Relaxed point defects in Mg2SeS (P4/mmm)

Each is one defect in a periodic cell, named by the atoms that it adds and removes. Nearby atoms may have rearranged, and its site needn't be the most stable one. Unless it was free, the lattice is the bulk crystal's, which may come from another functional.

One S vacancy (Mg24S11Se12, charge -2), loosely relaxed in r2SCAN+rVV10:
47
Lattice="-3.7687 -7.5375 -5.3243 3.7687 -7.5375 5.3243 -7.5375 3.7687 5.3243" pbc="T T T"
Mg -3.756 -7.53 -4.15
Mg -5.846 -5.745 -2.694
Mg -3.776 -7.531 -1.131
Mg -3.736 -3.781 -0.064
Se -1.883 -1.857 -0.05
Mg -0.018 -11.325 0.049
Se -1.884 -9.394 0.016
Se -5.6 -9.347 -0.027
Mg -7.562 -7.507 0.034
Mg 0.01 -7.541 0.023
Se -5.616 -5.696 -0.036
Se -1.891 -5.685 0.042
Se -9.462 -5.598 0.03
Mg -7.515 -3.792 -0.044
Se -5.64 -1.903 -0.012
Mg -0.032 -3.75 0.052
Mg -1.921 -9.421 2.649
Mg -5.529 -5.721 2.642
S -3.707 -3.736 2.65
Mg -2.053 -1.759 2.631
S -4.02 0.044 2.648
S -0.041 -11.39 2.655
S -3.798 -11.311 2.652
Mg -5.648 -9.426 2.655
S -7.504 -7.547 2.662
S -0.003 -7.541 2.655
Mg -1.901 -5.671 2.67
Mg -9.219 -5.564 2.691
S -7.289 -3.806 2.663
S 0.036 -3.686 2.656
Mg -9.251 -1.997 2.69
Mg -5.655 -1.88 2.658
S -7.599 -0.025 2.664
S -3.768 -7.561 2.832
Se -5.711 -9.499 5.34
Mg -3.808 -7.578 5.344
Mg -0.004 -7.532 5.287
Se -5.665 -5.661 5.331
Se -1.875 -5.65 5.31
Se 1.88 -5.674 5.299
Mg 0.014 -3.75 5.262
Mg -3.732 -3.731 5.278
Se -5.665 -1.861 5.328
S -3.769 -3.736 7.79
Mg -5.629 -5.622 7.972
Mg -2.013 -5.581 7.998
Mg -5.621 -1.89 7.989

One Se vacancy (Mg24S12Se11, charge -2), relaxed in r2SCAN+rVV10:
47
Lattice="-3.7687 -7.5375 -5.3243 3.7687 -7.5375 5.3243 -7.5375 3.7687 5.3243" pbc="T T T"
Mg -1.887 -9.382 -2.659
S -3.718 -7.475 -2.714
Mg -5.633 -5.632 -2.65
Se -1.904 -9.445 -0.007
Mg 0.003 -7.596 0.009
Mg -7.54 -7.475 -0.019
Mg -3.769 -7.536 -0.005
Se -1.859 -5.663 -0.017
Se -5.632 -5.627 -0.009
Se -9.381 -5.5 0.007
Mg -3.675 -3.795 -0.047
Mg 0.028 -3.71 0.04
Se -5.484 -1.937 -0.012
Se -1.805 -1.797 -0.02
Mg -7.715 -3.414 0.118
Mg -9.249 -1.862 2.406
S 0.062 -11.363 2.583
Mg -1.903 -9.442 2.636
S -7.637 -7.489 2.556
S -0.018 -7.549 2.635
Mg -5.649 -5.69 2.645
S -0.025 -3.754 2.646
Mg -1.855 -1.844 2.646
S -3.829 -11.248 2.732
S -3.818 -7.597 2.705
Mg -1.913 -5.691 2.665
S -3.743 -3.781 2.67
Mg -5.645 -1.883 2.663
S -3.751 0.013 2.68
S -7.438 -3.815 2.759
S -7.437 0.059 2.817
Mg -5.824 -9.442 2.904
Mg -7.387 -11.013 5.198
Mg -7.359 -7.89 5.194
Mg 0.001 -7.536 5.319
Se -5.694 -5.804 5.303
Se -1.962 -5.739 5.33
Se 1.716 -5.598 5.322
Mg -3.796 -3.826 5.274
Se -5.652 -1.883 5.317
Se -1.91 -1.873 5.328
Mg -3.918 -7.829 5.437
Mg -0.093 -3.74 5.36
S -3.868 -3.826 7.821
Mg -5.639 -5.691 7.966
Mg -1.896 -5.614 7.993
Mg -5.661 -1.884 7.971

One Se vacancy (Mg24S12Se11, charge -1, atomic moments summing to 0.3 μB), relaxed in r2SCAN+rVV10:
47
Lattice="-3.7687 -7.5375 -5.3243 3.7687 -7.5375 5.3243 -7.5375 3.7687 5.3243" pbc="T T T"
Mg -1.881 -9.405 -2.659
S -3.735 -7.492 -2.703
Mg -5.652 -5.641 -2.654
Se -1.881 -9.459 -0.006
Se -5.663 -9.416 0.016
Mg -0.006 -7.573 -0.005
Mg -7.53 -7.5 -0.008
Mg -3.768 -7.536 -0.006
Se -1.874 -5.657 -0.028
Se -9.404 -5.561 0
Se -5.655 -5.614 -0.007
Mg -3.712 -3.771 -0.029
Mg 0.007 -3.733 0.012
Se -5.558 -1.907 -0.012
Se -1.832 -1.824 -0.009
Mg -7.677 -3.525 0.053
Mg -9.335 -1.874 2.464
S 0.038 -11.349 2.606
Mg -1.884 -9.432 2.641
S -7.576 -7.523 2.614
S -0.001 -7.541 2.641
Mg -5.655 -5.668 2.647
S -0.001 -3.762 2.65
S -3.805 -11.261 2.706
S -3.802 -7.581 2.69
Mg -1.9 -5.671 2.659
S -7.498 -3.781 2.698
S -3.767 -3.774 2.663
Mg -5.651 -1.882 2.656
Mg -1.868 -1.865 2.654
S -7.493 0.028 2.73
S -3.766 0.005 2.671
Mg -5.739 -9.43 2.848
Mg -7.409 -11.084 5.257
Mg -7.397 -7.779 5.258
Mg 0 -7.536 5.318
Se -5.67 -5.743 5.312
Se -1.936 -5.711 5.322
Se 1.79 -5.628 5.324
Mg -3.775 -3.802 5.3
Mg -0.055 -3.765 5.341
Se -5.653 -1.883 5.319
Mg -3.896 -7.758 5.379
S -3.812 -3.795 7.906
Mg -5.647 -5.667 7.98
Mg -1.889 -5.637 7.981
Mg -5.655 -1.885 7.981

One interstitial S atom (Mg24S13Se12, charge -2), loosely relaxed in r2SCAN+rVV10:
49
Lattice="-3.7687 -7.5375 -5.3243 3.7687 -7.5375 5.3243 -7.5375 3.7687 5.3243" pbc="T T T"
Mg -1.966 -5.378 -2.711
Mg -5.827 -5.528 -2.603
S -4.628 -7.485 -2.164
Se -1.867 -9.397 -0.064
Se -1.868 -5.645 -0.075
Mg -11.175 -3.806 -0.064
Se -1.82 -13.216 -0.012
Mg -3.725 -11.307 -0.019
Mg -3.839 -7.495 0.044
Mg -3.781 -3.765 0.024
Se -1.832 -1.901 -0.02
Se -5.771 -5.48 0.117
Mg -7.687 -3.726 0.491
S -9.702 -3.782 1.807
S -3.789 -11.294 2.545
S -3.97 -0.049 2.494
S -0.039 -11.258 2.64
Mg -5.686 -9.488 2.601
Mg -1.927 -9.433 2.617
S -7.495 -7.533 2.628
S -3.676 -7.465 2.56
S 0.019 -7.539 2.637
Mg -9.355 -5.943 2.585
Mg -1.817 -5.639 2.586
S -3.596 -3.79 2.642
S -7.592 -0.041 2.59
Mg -5.544 -5.688 2.712
S 0.052 -3.795 2.65
Mg -1.939 -1.96 2.659
Mg -5.619 -1.827 2.677
S -6.951 -3.758 2.936
Se -5.576 -9.164 5.047
Se -5.596 1.603 5.046
Mg -3.625 -0.012 5.099
Mg -7.52 -7.501 5.249
Se -1.901 -9.435 5.263
Mg 0.021 -7.573 5.29
Mg -3.702 -7.512 5.286
Se -1.861 -5.662 5.251
Mg -3.792 -3.794 5.284
Mg -7.459 -3.748 5.309
Mg -7.497 -0.054 5.251
Se -5.586 -5.658 5.4
Se -1.941 -2.001 5.406
Se -5.569 -1.882 5.407
Mg -1.906 -5.69 7.88
Mg -5.64 -5.652 7.999
S -3.773 -3.821 8.017
Mg -5.591 -1.899 7.996

One interstitial S atom (Mg24S13Se12, charge -1, atomic moments summing to 0.6 μB), loosely relaxed in r2SCAN+rVV10:
49
Lattice="-3.7687 -7.5375 -5.3243 3.7687 -7.5375 5.3243 -7.5375 3.7687 5.3243" pbc="T T T"
S -2.696 -7.554 -3.353
Mg -5.763 -5.48 -2.633
S -4.672 -7.512 -2.072
Se -1.865 -9.402 -0.058
Se -1.865 -5.641 -0.058
Se -1.824 -13.219 -0.005
Mg -3.721 -11.299 -0.034
Mg -3.762 -3.775 -0.025
Se -1.829 -1.897 -0.006
Mg -3.797 -7.506 0.139
Se -5.735 -5.508 0.12
Mg -7.663 -3.751 0.282
S -3.948 -0.056 2.526
S -3.755 -11.29 2.565
S 0.019 -11.305 2.629
Mg -5.606 -9.43 2.62
Mg -1.865 -9.429 2.621
S -3.691 -7.488 2.609
S 0.034 -7.54 2.632
Mg -9.269 -5.863 2.589
Mg -1.815 -5.644 2.603
S 0.051 -3.773 2.638
Mg -5.606 -1.88 2.638
Mg -9.291 -1.705 2.614
S -7.54 0.023 2.606
S -7.475 -7.554 2.658
Mg -5.591 -5.624 2.696
S -3.676 -3.795 2.654
Mg -1.961 -2.016 2.656
S -7.236 -3.717 2.778
Se -5.517 -9.274 5.134
Mg -3.629 -0.027 5.109
Se -5.523 1.729 5.121
Se -1.863 -9.435 5.257
Mg 0.029 -7.569 5.308
Mg -7.508 -7.547 5.298
Mg -3.679 -7.503 5.27
Se -5.617 -5.66 5.339
Se -1.837 -5.653 5.251
Mg -7.492 -3.751 5.298
Mg -3.78 -3.806 5.315
Se -5.605 -1.883 5.344
Mg -7.477 0 5.293
Se -1.944 -2.012 5.421
Mg -1.851 -5.68 7.888
Mg -5.643 -5.661 7.983
S -3.768 -3.817 7.968
Mg -5.603 -1.888 7.974
Mg -3.667 -3.799 10.442

One interstitial Se atom (Mg24S12Se13, charge -2), loosely relaxed in r2SCAN+rVV10:
49
Lattice="-3.7687 -7.5375 -5.3243 3.7687 -7.5375 5.3243 -7.5375 3.7687 5.3243" pbc="T T T"
Se -2.577 -7.608 -3.319
Mg -5.712 -5.357 -2.641
S -5.072 -7.474 -1.926
Se -1.819 -13.225 -0.011
Mg -3.72 -11.325 -0.011
Se -1.861 -9.4 -0.042
Se -1.879 -5.625 -0.044
Mg -3.786 -3.73 0.033
Se -1.818 -1.913 -0.009
Mg -3.799 -7.503 0.066
Se -5.766 -5.349 0.201
Mg -7.847 -3.796 0.564
S -4.135 -0.038 2.329
S -3.768 -11.297 2.531
S 0.01 -11.266 2.622
Mg -5.582 -9.412 2.632
Mg -1.918 -9.426 2.612
S -3.69 -7.467 2.563
S 0.045 -7.539 2.627
Mg -9.269 -6.018 2.592
Mg -1.832 -5.644 2.591
S 0.073 -3.823 2.637
Mg -1.8 -2.095 2.636
Mg -5.602 -1.888 2.62
Mg -9.377 -1.615 2.644
S -7.587 0.016 2.609
S -7.44 -7.57 2.731
Mg -5.575 -5.639 2.717
S -3.622 -3.75 2.654
S -7.109 -3.711 2.929
Mg -3.407 0.012 4.733
Se -5.513 -9.249 5.123
Se -5.471 1.61 5.077
Se -1.905 -9.426 5.203
Mg -0.007 -7.58 5.241
Se -1.873 -5.652 5.199
Mg -7.449 -0.032 5.236
Mg -7.498 -7.542 5.282
Mg -3.668 -7.513 5.289
Mg -3.786 -3.797 5.278
Mg -7.456 -3.724 5.347
Se -5.588 -5.665 5.372
Se -5.542 -1.858 5.373
Se -1.926 -2.094 5.479
Mg -1.87 -5.652 7.859
Mg -5.628 -5.653 7.991
S -3.762 -3.842 7.995
Mg -5.538 -1.904 7.974
Mg -3.665 -3.819 10.454

One interstitial Se atom (Mg24S12Se13, charge -1, atomic moments summing to 0.6 μB), loosely relaxed in r2SCAN+rVV10:
49
Lattice="-3.7687 -7.5375 -5.3243 3.7687 -7.5375 5.3243 -7.5375 3.7687 5.3243" pbc="T T T"
Se -2.792 -7.569 -3.273
Mg -5.721 -5.414 -2.649
S -4.868 -7.52 -1.992
Se -1.83 -13.212 -0.008
Mg -3.727 -11.305 -0.023
Se -1.867 -9.405 -0.045
Se -1.862 -5.632 -0.046
Mg -3.763 -3.763 -0.013
Se -1.827 -1.908 -0.006
Mg -3.793 -7.506 0.141
Se -5.713 -5.48 0.154
Mg -7.619 -3.743 0.233
S -4.028 -0.05 2.459
S -3.753 -11.289 2.591
S 0.021 -11.292 2.629
Mg -5.594 -9.415 2.642
Mg -1.86 -9.412 2.62
S -3.687 -7.491 2.614
S 0.047 -7.536 2.63
Mg -9.239 -5.936 2.595
Mg -1.815 -5.657 2.607
S 0.059 -3.791 2.638
Mg -1.91 -2.098 2.646
Mg -5.615 -1.892 2.626
Mg -9.28 -1.651 2.634
S -7.55 0.048 2.614
S -7.456 -7.576 2.705
Mg -5.603 -5.628 2.707
S -3.677 -3.793 2.657
S -7.251 -3.708 2.764
Mg -3.543 -0.023 4.939
Se -5.478 1.73 5.143
Se -1.872 -9.431 5.241
Se -5.504 -9.293 5.164
Se -1.847 -5.649 5.24
Mg -7.499 -7.551 5.298
Mg 0.02 -7.565 5.289
Mg -3.674 -7.5 5.273
Se -5.617 -5.657 5.34
Mg -3.783 -3.807 5.303
Mg -7.484 -3.737 5.284
Se -5.584 -1.868 5.333
Mg -7.452 0.005 5.283
Se -1.94 -2.05 5.461
Mg -1.858 -5.67 7.887
Mg -5.648 -5.65 7.982
S -3.774 -3.824 7.966
Mg -5.59 -1.897 7.96
Mg -3.689 -3.807 10.401

One interstitial Mg atom (Mg25S12Se12, charge +2), loosely relaxed in r2SCAN+rVV10:
49
Lattice="-3.7687 -7.5375 -5.3243 3.7687 -7.5375 5.3243 -7.5375 3.7687 5.3243" pbc="T T T"
S -4.067 -7.562 -2.701
Mg -5.708 -5.633 -2.696
Mg -1.856 -10.239 -2.576
Mg -1.894 -4.821 -2.556
Se -1.9 -9.414 -0.154
Se -1.909 -5.677 -0.152
Mg -7.345 -3.757 -0.155
Mg -3.805 -7.566 -0.086
Se -1.936 -1.914 -0.055
Mg -0.009 -11.297 0.023
Se -5.641 -5.676 -0.014
Mg -3.819 -3.768 0.047
Mg -0.009 -3.78 0.02
Se -9.394 -5.612 0.203
Mg -9.404 -3.762 1.964
S -0.155 -11.189 2.625
Mg -5.611 -9.474 2.619
Mg -1.902 -9.343 2.617
S -3.753 -7.568 2.634
S -0.032 -7.533 2.587
Mg -1.929 -5.695 2.622
S -0.1 -3.902 2.608
S -3.735 -3.796 2.633
Mg -1.95 -1.952 2.631
S -3.8 -11.293 2.656
S -7.384 -7.683 2.711
Mg -5.591 -5.706 2.657
S -7.235 -3.768 2.703
Mg -5.598 -1.823 2.655
S -3.814 0.038 2.673
S -7.424 0.152 2.723
Mg 3.581 -7.545 5.205
Se -1.875 -9.374 5.307
Mg -3.716 -7.508 5.317
Mg -0.017 -7.513 5.33
Se -5.627 -5.694 5.346
Se -1.886 -5.648 5.294
Se 1.845 -5.615 5.269
Mg -7.501 -3.766 5.27
Mg -3.766 -3.783 5.261
Mg -0.05 -3.776 5.289
Se -5.619 -1.856 5.336
Se -1.885 -1.922 5.297
Mg -3.71 -0.031 5.282
Se -5.635 -9.455 5.536
Mg -1.843 -5.613 7.945
Mg -5.666 -2.058 7.949
Mg -5.664 -5.467 7.959
S -3.724 -3.767 8.013

One interstitial Mg atom (Mg25S12Se12, charge +1, atomic moments summing to 0.3 μB), loosely relaxed in r2SCAN+rVV10:
49
Lattice="-3.7687 -7.5375 -5.3243 3.7687 -7.5375 5.3243 -7.5375 3.7687 5.3243" pbc="T T T"
S -4.019 -7.725 -2.698
Mg -5.646 -5.719 -2.704
Mg -1.854 -9.923 -2.581
Mg -1.89 -4.768 -2.323
Mg -7.371 -3.789 -0.21
Se -1.886 -9.435 -0.06
Mg -3.77 -7.575 -0.102
Se -1.931 -1.949 -0.066
Mg 0.007 -11.332 0.016
Se -5.633 -5.701 -0.045
Se -1.901 -5.671 0.053
Se -9.398 -5.558 0.133
Mg -3.838 -3.786 0.092
Mg 0.037 -3.757 0.07
Mg -9.407 -3.377 1.928
S -3.763 -11.347 2.612
S -0.16 -11.185 2.635
Mg -5.627 -9.477 2.593
Mg -1.904 -9.344 2.636
S -3.753 -7.563 2.631
S -0.011 -7.522 2.626
Mg -5.592 -5.777 2.64
Mg -1.972 -1.98 2.638
S -7.488 -7.651 2.65
Mg -1.904 -5.677 2.67
S -7.275 -3.94 2.681
S -0.022 -3.858 2.653
S -3.756 -3.784 2.663
Mg -5.665 -1.885 2.664
S -3.812 -0.004 2.66
S -7.4 0.157 2.708
Mg 3.619 -7.581 5.136
Se -5.627 -9.443 5.21
Se -1.887 -9.403 5.326
Mg -3.753 -7.533 5.331
Mg -0.013 -7.537 5.326
Se -5.643 -5.691 5.33
Se -1.887 -5.663 5.301
Se 1.872 -5.666 5.289
Mg -7.529 -3.772 5.258
Mg -3.777 -3.787 5.284
Mg -0.02 -3.787 5.302
Se -5.647 -1.868 5.316
Se -1.889 -1.925 5.306
Mg -3.743 -0.03 5.286
Mg -5.686 -5.46 7.934
S -3.767 -3.78 7.948
Mg -1.826 -5.616 7.968
Mg -5.661 -1.96 7.953

S in place of one Mg atom (Mg23S13Se12, charge +2), relaxed in r2SCAN+rVV10:
48
Lattice="-3.7687 -7.5375 -5.3243 3.7687 -7.5375 5.3243 -7.5375 3.7687 5.3243" pbc="T T T"
S -3.765 -7.536 -5.31
S -3.797 -7.565 -2.87
Mg -5.69 -5.638 -2.654
Se -1.795 -13.276 0.001
Mg -3.801 -11.244 -0.001
Se -5.647 -9.417 -0.013
Se -1.907 -9.414 -0.015
Se -5.683 -5.705 -0.017
Se -1.926 -5.667 -0.014
Mg -7.508 -3.769 0
Mg -3.848 -3.831 -0.045
Se -1.773 -1.833 -0.017
Mg -3.779 -7.54 0.254
S -3.747 -11.308 2.646
Mg 1.867 -9.432 2.641
S -7.551 -7.52 2.64
Mg 1.871 -5.642 2.645
S -3.744 -3.758 2.57
Mg -5.666 -1.878 2.647
Mg -1.893 -1.898 2.649
S -7.542 -0.008 2.632
S 0.007 -11.299 2.68
Mg -5.652 -9.417 2.657
Mg -1.866 -9.431 2.669
S 0.007 -7.539 2.662
Mg -9.398 -5.675 2.662
Mg -1.841 -5.655 2.664
Mg -5.691 -5.649 2.657
S -7.544 -3.77 2.651
S 0.019 -3.787 2.671
Mg -9.393 -1.864 2.673
S -3.788 0.005 2.665
S -3.792 -7.554 2.759
Mg -3.755 -3.766 5.1
Se -5.771 -9.483 5.329
Se -1.884 -9.423 5.321
Mg -7.542 -7.485 5.313
Mg -0.025 -7.541 5.314
Se -5.613 -5.647 5.329
Se -1.842 -5.6 5.331
Mg -7.534 -3.769 5.319
Se -5.63 -1.886 5.323
Mg -7.532 -0.051 5.326
Mg -3.733 -0.058 5.311
Se -5.735 1.965 5.31
Mg -3.678 -7.466 5.366
Mg -1.852 -5.658 7.967
S -3.737 -3.741 8.145

S in place of one Mg atom (Mg23S13Se12, charge -2), loosely relaxed in r2SCAN+rVV10:
48
Lattice="-3.7687 -7.5375 -5.3243 3.7687 -7.5375 5.3243 -7.5375 3.7687 5.3243" pbc="T T T"
Mg -1.926 -9.35 -2.679
Mg -1.902 -5.672 -2.684
Mg -5.588 -5.655 -2.625
S -3.726 -7.475 -2.536
Se -5.601 -9.363 -0.087
Mg -0.035 -11.406 0.039
Se -1.864 -9.431 0.008
Mg -3.736 -7.509 -0.022
Se -9.4 -5.684 0.018
Se -5.681 -5.649 0.046
Se -1.851 -5.64 0.018
Mg -7.62 -3.753 0.013
Mg -0.014 -3.678 0.02
Se -2.053 -13.076 0.148
Mg -3.814 -11.279 0.1
Mg -0.016 -7.55 0.065
Mg -7.572 -7.535 0.073
Mg -3.826 -3.809 0.066
Se -2.05 -2.026 0.148
Se -5.688 -1.888 0.064
S -3.795 -7.513 2.645
Mg -1.741 -1.735 2.647
S -3.614 -11.269 2.747
S 0.018 -11.315 2.716
Mg -1.884 -9.426 2.699
Mg -5.515 -9.313 2.711
S -7.538 -7.56 2.712
S -0.162 -7.566 2.667
Mg -5.701 -5.669 2.723
Mg -1.905 -5.666 2.654
S -7.538 -3.765 2.714
S -3.853 -3.849 2.701
S -0.018 -3.743 2.677
Mg -5.667 -1.899 2.718
S -7.52 0.016 2.721
S -3.768 -0.046 2.715
Mg 1.76 -9.484 2.797
Mg 1.744 -5.547 2.794
Mg -3.761 -3.793 5.146
Se -5.635 -9.375 5.338
Mg 0.049 -7.568 5.328
Se -1.847 -5.743 5.255
Mg -3.798 -7.548 5.391
Se -5.668 -5.652 5.425
Se -5.653 -1.916 5.42
S -3.016 -3.801 7.468
Mg -1.729 -5.799 8.034
S -4.5 -3.732 8.817

S in place of one Mg atom (Mg23S13Se12, charge -4), loosely relaxed in r2SCAN+rVV10:
48
Lattice="-3.7687 -7.5375 -5.3243 3.7687 -7.5375 5.3243 -7.5375 3.7687 5.3243" pbc="T T T"
S -4.405 -7.863 -2.889
Mg -1.922 -8.863 -2.712
Mg -5.685 -5.675 -2.717
S -1.885 -6.432 -2.351
Mg -3.451 -7.164 -0.734
Mg -3.744 -3.793 -0.204
Se -5.542 -5.73 -0.11
Se -1.931 -1.906 -0.075
Mg -0.018 -15.018 0.043
Se -1.904 -13.105 -0.004
Mg -3.735 -11.189 0.006
Se -1.879 -9.277 -0.032
Mg -0.034 -3.737 -0.011
Se -5.621 -1.888 0.036
Se -9.409 -5.624 0.061
Mg -7.535 -3.709 0.054
Se -1.888 -5.445 0.536
S -6.951 -4.165 2.454
S -0.191 -11.158 2.59
Mg 1.832 -9.52 2.646
Mg -5.659 -9.432 2.649
Mg -1.829 -9.299 2.643
S -7.497 -7.611 2.613
S -3.767 -11.327 2.677
Mg -5.397 -5.907 2.65
Mg 1.86 -5.643 2.67
Mg -1.931 -2.235 2.667
Mg -5.674 -1.915 2.655
S -3.931 0.041 2.687
S -7.446 0.125 2.705
S -3.737 -3.759 2.828
S 0.129 -3.721 2.754
S -3.677 -7.59 2.867
S 0.042 -7.493 2.857
Mg -1.798 -5.723 2.932
Mg -7.851 -3.391 4.623
Se -5.689 -9.425 5.166
Mg -7.508 -7.494 5.309
Se -5.734 -1.89 5.333
Mg -3.758 -0.006 5.314
Mg 0.019 -7.526 5.398
Se -5.654 -5.652 5.374
Se -1.863 -5.601 5.442
Mg -3.81 -3.753 5.381
Se -1.914 -1.897 5.378
Mg -3.84 -7.574 5.471
S -3.833 -3.776 8.01
Mg -1.921 -5.628 8.058

S in place of one Mg atom (Mg23S13Se12, charge +1, atomic moments summing to 0.7 μB), loosely relaxed in r2SCAN+rVV10:
48
Lattice="-3.7687 -7.5375 -5.3243 3.7687 -7.5375 5.3243 -7.5375 3.7687 5.3243" pbc="T T T"
S -3.765 -7.535 -5.27
S -3.804 -7.575 -2.906
Mg -5.688 -5.634 -2.671
Mg -3.797 -11.268 -0.004
Se -5.64 -9.41 -0.018
Se -1.904 -9.441 -0.02
Se -5.685 -5.69 -0.023
Se -1.927 -5.713 -0.044
Se -9.518 -5.554 -0.001
Mg -3.835 -3.827 -0.041
Mg -0.034 -3.792 -0.006
Mg -7.535 -3.728 -0.002
Se -1.974 -2.013 -0.008
Se -5.652 -1.887 -0.001
Mg -3.776 -7.547 0.235
S -3.749 -11.303 2.636
S -0.018 -11.332 2.634
S -7.541 -7.515 2.636
S -3.78 -3.79 2.632
Mg -5.663 -1.876 2.647
Mg -1.919 -1.921 2.622
Mg -9.381 -1.841 2.626
Mg -5.644 -9.413 2.686
Mg -1.862 -9.432 2.672
Mg 1.869 -9.437 2.681
S -3.759 -7.525 2.716
S 0.002 -7.543 2.655
Mg -9.392 -5.673 2.66
Mg -1.859 -5.657 2.65
Mg -5.675 -5.646 2.67
S -7.541 -3.763 2.652
S 0.016 -3.795 2.67
S -7.514 0.025 2.678
S -3.784 0.01 2.675
Mg -3.756 -3.758 5.17
Se -5.561 -9.296 5.318
Mg -0.001 -7.579 5.312
Mg -7.501 -7.515 5.319
Se 1.984 -5.752 5.314
Se -5.618 -5.604 5.35
Se -1.84 -5.623 5.331
Mg -7.534 -3.77 5.317
Se -5.64 -1.859 5.324
Mg -3.74 -0.04 5.312
Mg -3.7 -7.478 5.369
Mg -1.867 -5.643 7.977
Mg -5.654 -1.891 7.969
S -3.732 -3.734 8.119

S in place of one Mg atom (Mg23S13Se12, charge -1, atomic moments summing to 0.6 μB), loosely relaxed in r2SCAN+rVV10:
48
Lattice="-3.7687 -7.5375 -5.3243 3.7687 -7.5375 5.3243 -7.5375 3.7687 5.3243" pbc="T T T"
Mg -1.924 -9.358 -2.675
Mg -1.907 -5.692 -2.685
Mg -5.576 -5.699 -2.618
S -3.742 -7.509 -2.523
Mg -0.007 -11.381 0.019
Se -5.627 -9.382 -0.021
Se -1.869 -9.436 0.015
Mg -3.739 -7.51 -0.008
Mg -0.027 -7.541 0.041
Se -9.393 -5.687 0.022
Se -1.859 -5.622 0.012
Mg -7.609 -3.767 0.01
Mg -3.828 -3.809 0.017
Mg 0.007 -3.696 0.009
Se -5.68 -1.892 0.041
Se -2.004 -13.119 0.098
Mg -3.807 -11.273 0.054
Mg -7.572 -7.529 0.081
Se -5.677 -5.652 0.053
Se -2.011 -1.99 0.1
S -3.615 -11.31 2.699
S 0.011 -11.331 2.694
Mg -1.883 -9.433 2.688
Mg -5.492 -9.288 2.724
S -7.552 -7.575 2.717
S -3.772 -7.494 2.659
S -0.13 -7.549 2.676
Mg -5.696 -5.659 2.707
Mg -1.903 -5.648 2.657
S -7.529 -3.763 2.711
S -3.811 -3.796 2.669
S -0.041 -3.741 2.686
Mg -5.678 -1.884 2.7
Mg -1.778 -1.773 2.669
S -3.753 -0.052 2.704
S -7.523 0.037 2.716
Mg 1.724 -9.502 2.752
Mg 1.7 -5.567 2.757
Mg -3.783 -3.773 5.127
Se -5.621 -9.379 5.336
Se -1.866 -5.699 5.299
Mg -0.001 -7.568 5.351
Mg -3.795 -7.547 5.398
Se -5.659 -5.635 5.409
Se -5.658 -1.914 5.415
S -3.121 -3.768 7.525
Mg -1.698 -5.778 8.049
S -4.435 -3.772 9.036

S in place of one Mg atom (Mg23S13Se12, charge -3, atomic moments summing to 0.6 μB), loosely relaxed in r2SCAN+rVV10:
48
Lattice="-3.7687 -7.5375 -5.3243 3.7687 -7.5375 5.3243 -7.5375 3.7687 5.3243" pbc="T T T"
S -4.213 -7.832 -2.916
Mg -5.626 -5.68 -2.737
S -1.793 -6.282 -1.951
Mg -3.562 -7.332 -0.586
Mg -3.791 -3.757 -0.207
Se -5.555 -5.727 -0.129
Se -1.938 -1.887 -0.092
Se -1.914 -13.131 -0.022
Mg -3.76 -11.227 -0.024
Se -5.641 -9.398 0.046
Se -1.89 -9.325 -0.049
Mg -7.519 -7.546 0
Se -9.402 -5.654 0.04
Mg -7.504 -3.749 -0.043
Mg -0.04 -3.734 -0.026
Se -5.634 -1.873 0.015
Se -1.954 -5.403 0.491
S -7.07 -4.117 2.414
S -0.184 -11.156 2.581
Mg 1.839 -9.51 2.629
Mg -1.86 -9.311 2.633
S -7.49 -7.618 2.643
Mg -5.452 -5.856 2.614
Mg -9.426 -5.124 2.63
Mg -1.98 -2.097 2.649
Mg -5.715 -1.889 2.645
S -3.781 -11.324 2.671
Mg -5.655 -9.422 2.711
Mg 1.848 -5.622 2.653
S 0.049 -3.755 2.736
S -3.843 -0.002 2.668
S -7.424 0.151 2.684
S 0.021 -7.501 2.769
S -3.768 -3.739 2.806
S -3.72 -7.58 2.855
Mg -1.798 -5.706 2.91
Mg -7.677 -3.596 4.831
Se -5.672 -9.463 5.313
Mg -7.508 -7.534 5.309
Mg 0.009 -7.524 5.349
Se -5.689 -5.621 5.339
Se -5.724 -1.874 5.319
Se -1.879 -5.61 5.418
Mg -3.789 -3.732 5.361
Mg -3.84 -7.563 5.451
Mg -1.878 -5.644 8.034
S -3.808 -3.748 7.994
Mg -3.805 -3.746 10.593

Se in place of one Mg atom (Mg23S12Se13, charge -2), loosely relaxed in r2SCAN+rVV10:
48
Lattice="-3.7687 -7.5375 -5.3243 3.7687 -7.5375 5.3243 -7.5375 3.7687 5.3243" pbc="T T T"
Mg -3.69 -7.459 -5.163
Se -3.542 -5.84 -2.666
Mg -6.009 -5.622 -2.666
S -3.709 -8.181 -2.64
Mg -3.733 -11.273 -0.065
Mg -3.677 -7.458 -0.127
Mg -3.697 -3.805 -0.108
Se -5.637 -9.42 0.011
Se -1.827 -9.438 0.022
Mg -7.51 -7.543 0.002
Se -9.364 -5.655 -0.026
Se -5.674 -5.639 0.039
Se -5.635 -1.879 0.025
Se -1.839 -1.849 0.005
Se -1.803 -5.616 0.148
Mg -7.556 -3.723 0.144
Mg 0.075 -11.364 0.172
S -3.783 -11.282 2.617
Mg -5.631 -9.392 2.623
S -7.515 -7.57 2.647
S -3.735 -7.507 2.63
Mg -1.98 -2.01 2.645
S -3.743 -0.042 2.647
S 0.022 -10.85 2.692
Mg -1.93 -9.306 2.661
S 0.036 -7.486 2.672
Mg -9.212 -5.747 2.677
Mg -1.826 -5.65 2.671
Mg 1.873 -5.661 2.652
Mg -5.627 -5.644 2.672
S -7.433 -3.865 2.695
S 0.046 -3.835 2.666
S -3.762 -3.749 2.67
Mg -5.763 -1.889 2.666
S -7.433 0.101 2.66
Se -5.575 -9.404 5.142
Mg 0.027 -7.554 5.28
Se -5.614 -5.636 5.314
Se -1.857 -5.643 5.317
Se 1.871 -5.645 5.271
Mg -3.75 -3.761 5.321
Mg -7.55 -3.741 5.282
Se -5.623 -1.876 5.315
Mg -7.533 0.007 5.258
Mg -3.772 -7.549 5.403
Mg -5.53 -5.604 7.995
Mg -1.928 -5.631 7.984
S -3.766 -3.752 7.967
